Relaxed crystal structures

Ba4In2O7 (Cmcm), relaxed in r2SCAN+rVV10:
{"group": "Cmcm", "cell": {"a": 5.9, "b": 27.827, "c": 5.913}, "sites": [["Ba", "4c", 0, 0.0483, 0.25], ["Ba", "4c", 0, 0.1857, 0.25], ["Ba", "4c", 0, 0.3135, 0.25], ["Ba", "4c", 0, 0.4473, 0.25], ["In", "4c", 0, 0.611, 0.25], ["In", "4c", 0, 0.8754, 0.25], ["O", "4c", 0, 0.5369, 0.25], ["O", "4c", 0, 0.7941, 0.25], ["O", "4c", 0, 0.9545, 0.25], ["O", "16h", 0.2429, 0.3714, 0.5068]]}

Ba2InNbO6 (P4mm), relaxed in r2SCAN+rVV10:
{"group": "P4mm", "cell": {"a": 5.871, "c": 4.15}, "sites": [["Ba", "2c", 0.5, 0, 0], ["Nb", "1a", 0, 0, 0.515], ["In", "1b", 0.5, 0.5, 0.4878], ["O", "1a", 0, 0, 0.9819], ["O", "1b", 0.5, 0.5, -0.0134], ["O", "4d", 0.2358, 0.2358, 0.4826]]}

Ba2InVO6 (P4mm), relaxed in r2SCAN+rVV10:
{"group": "P4mm", "cell": {"a": 5.689, "c": 4.213}, "sites": [["Ba", "2c", 0.5, 0, 0], ["V", "1a", 0, 0, 0.5406], ["In", "1b", 0.5, 0.5, 0.4833], ["O", "1a", 0, 0, 0.9422], ["O", "1b", 0.5, 0.5, 0.9806], ["O", "4d", 0.2278, 0.2278, 0.4704]]}

BaInTiNbO6 (R3m), relaxed in r2SCAN+rVV10:
{"group": "R3m", "cell": {"a": 5.702, "c": 14.032}, "sites": [["Ti", "3a", 0, 0, 0.014], ["Ba", "3a", 0, 0, 0.2573], ["Nb", "3a", 0, 0, 0.5106], ["In", "3a", 0, 0, 0.762], ["O", "9b", 0.1636, 0.8364, 0.0806], ["O", "9b", 0.8336, 0.1664, 0.9116]]}

NaBaInTe2 (P3m1), relaxed in r2SCAN+rVV10:
{"group": "P3m1", "cell": {"a": 4.795, "c": 9.855}, "sites": [["Ba", "1a", 0, 0, 0], ["Te", "1b", "1/3", "2/3", 0.2247], ["Te", "1c", "2/3", "1/3", 0.7974], ["In", "1c", "2/3", "1/3", 0.3851], ["Na", "1b", "1/3", "2/3", 0.6572]]}

LiBaMgInTe3 (R3m), relaxed in r2SCAN+rVV10:
{"group": "R3m", "cell": {"a": 4.71, "c": 37.058}, "sites": [["Te", "3a", 0, 0, 0], ["Mg", "3a", 0, 0, 0.3541], ["Li", "3a", 0, 0, 0.0758], ["Te", "3a", 0, 0, 0.4315], ["Ba", "3a", 0, 0, 0.8255], ["Te", "3a", 0, 0, 0.2137], ["In", "3a", 0, 0, 0.5952]]}

KBaInTe2 (R3m), relaxed in r2SCAN:
{"group": "R3m", "cell": {"a": 4.895, "c": 30.863}, "sites": [["Ba", "3a", 0, 0, 0], ["Te", "3a", 0, 0, 0.4082], ["In", "3a", 0, 0, 0.7895], ["Te", "3a", 0, 0, 0.6059], ["K", "3a", 0, 0, 0.2102]]}

LiBaInTe2 (R3m), relaxed in r2SCAN:
{"group": "R3m", "cell": {"a": 4.706, "c": 29.2}, "sites": [["Ba", "3a", 0, 0, 0], ["Te", "3a", 0, 0, 0.7432], ["In", "3a", 0, 0, 0.4661], ["Te", "3a", 0, 0, 0.2605], ["Li", "3a", 0, 0, 0.5668]]}

LiBa2InTe3 (P3m1), relaxed in r2SCAN+rVV10:
{"group": "P3m1", "cell": {"a": 4.774, "c": 13.616}, "sites": [["Li", "1c", "2/3", "1/3", 0], ["Te", "1b", "1/3", "2/3", 0.0491], ["Ba", "1a", 0, 0, 0.2043], ["Te", "1c", "2/3", "1/3", 0.3615], ["Ba", "1b", "1/3", "2/3", 0.513], ["Te", "1a", 0, 0, 0.6711], ["In", "1c", "2/3", "1/3", 0.7895]]}

BaAgInTe2 (R3m), relaxed in r2SCAN:
{"group": "R3m", "cell": {"a": 4.761, "c": 27.918}, "sites": [["Ba", "3a", 0, 0, 0], ["Te", "3a", 0, 0, 0.7455], ["In", "3a", 0, 0, 0.4696], ["Te", "3a", 0, 0, 0.2582], ["Ag", "3a", 0, 0, 0.5686]]}

KBa2InTe3 (R3m), relaxed in r2SCAN+rVV10:
{"group": "R3m", "cell": {"a": 4.931, "c": 41.731}, "sites": [["K", "3a", 0, 0, 0], ["Te", "3a", 0, 0, 0.7098], ["Ba", "3a", 0, 0, 0.4216], ["Te", "3a", 0, 0, 0.1411], ["Ba", "3a", 0, 0, 0.8529], ["Te", "3a", 0, 0, 0.5724], ["In", "3a", 0, 0, 0.2744]]}

NaBa2InTe3 (R3m), relaxed in r2SCAN:
{"group": "R3m", "cell": {"a": 4.906, "c": 40.801}, "sites": [["Na", "3a", 0, 0, 0], ["Te", "3a", 0, 0, 0.6957], ["Ba", "3a", 0, 0, 0.4117], ["Te", "3a", 0, 0, 0.1311], ["Ba", "3a", 0, 0, 0.8468], ["Te", "3a", 0, 0, 0.5662], ["In", "3a", 0, 0, 0.2719]]}

KNaLiBaInTe3 (P3m1), relaxed in r2SCAN:
{"group": "P3m1", "cell": {"a": 4.837, "c": 14.879}, "sites": [["K", "1c", "2/3", "1/3", 0], ["Te", "1a", 0, 0, 0.1298], ["Li", "1b", "1/3", "2/3", 0.1692], ["Na", "1a", 0, 0, 0.3323], ["Te", "1b", "1/3", "2/3", 0.4246], ["Ba", "1c", "2/3", "1/3", 0.5547], ["Te", "1a", 0, 0, 0.7095], ["In", "1b", "1/3", "2/3", 0.8122]]}

NaBa2InTe3 (R3m), relaxed in r2SCAN+rVV10:
{"group": "R3m", "cell": {"a": 4.879, "c": 39.793}, "sites": [["Na", "3a", 0, 0, 0], ["Te", "3a", 0, 0, 0.6962], ["Ba", "3a", 0, 0, 0.4133], ["Te", "3a", 0, 0, 0.1334], ["Ba", "3a", 0, 0, 0.8502], ["Te", "3a", 0, 0, 0.5704], ["In", "3a", 0, 0, 0.277]]}

LiBa2InTe3 (P63mc), relaxed in r2SCAN+rVV10:
{"group": "P6_3mc", "cell": {"a": 4.916, "c": 24.209}, "sites": [["Li", "2b", "1/3", "2/3", 0], ["Te", "2a", 0, 0, 0.0374], ["Ba", "2b", "1/3", "2/3", 0.6213], ["Te", "2b", "1/3", "2/3", 0.2064], ["Ba", "2a", 0, 0, 0.29], ["Te", "2b", "1/3", "2/3", 0.8747], ["In", "2b", "1/3", "2/3", 0.4395]]}

LiBa2InTe3 (P-3m1), relaxed in r2SCAN+rVV10:
{"group": "P-3m1", "cell": {"a": 4.818, "c": 25.277}, "sites": [["Li", "2d", "1/3", "2/3", 0.9624], ["Te", "2d", "1/3", "2/3", 0.0728], ["Ba", "2c", 0, 0, 0.1554], ["Te", "2d", "1/3", "2/3", 0.7621], ["Ba", "2d", "1/3", "2/3", 0.3203], ["Te", "2c", 0, 0, 0.4028], ["In", "2d", "1/3", "2/3", 0.5333]]}
